Relaxed crystal structures

Li2CdO2 (P-3m1), relaxed in r2SCAN:
{"group": "P-3m1", "cell": {"a": 3.279, "c": 5.421}, "sites": [["Li", "2d", "1/3", "2/3", 0.3732], ["Cd", "1a", 0, 0, 0], ["O", "2d", "1/3", "2/3", 0.7381]]}

Li8As2Te (Immm), relaxed in r2SCAN:
{"group": "Immm", "cell": {"a": 4.338, "b": 6.359, "c": 13.19}, "sites": [["Li", "4g", 0, 0.2983, 0], ["Li", "4i", 0, 0, 0.1733], ["Li", "8l", 0, 0.2246, 0.3349], ["As", "4j", 0.5, 0, 0.3221], ["Te", "2b", 0, 0.5, 0.5]]}

Li8As2Te (R-3m), relaxed in r2SCAN:
{"group": "R-3m", "cell": {"a": 4.403, "c": 34.994}, "sites": [["Te", "3a", 0, 0, 0], ["As", "6c", 0, 0, 0.223], ["Li", "6c", 0, 0, 0.4441], ["Li", "6c", 0, 0, 0.0769], ["Li", "6c", 0, 0, 0.1488], ["Li", "6c", 0, 0, 0.3013]]}

Li4Sn2H (Cmmm), relaxed in r2SCAN:
{"group": "Cmmm", "cell": {"a": 4.267, "b": 12.517, "c": 4.336}, "sites": [["Li", "2a", 0, 0, 0], ["Li", "2c", 0.5, 0, 0.5], ["Li", "4i", 0, 0.3353, 0], ["Sn", "4j", 0, 0.1724, 0.5], ["H", "2b", 0.5, 0, 0]]}
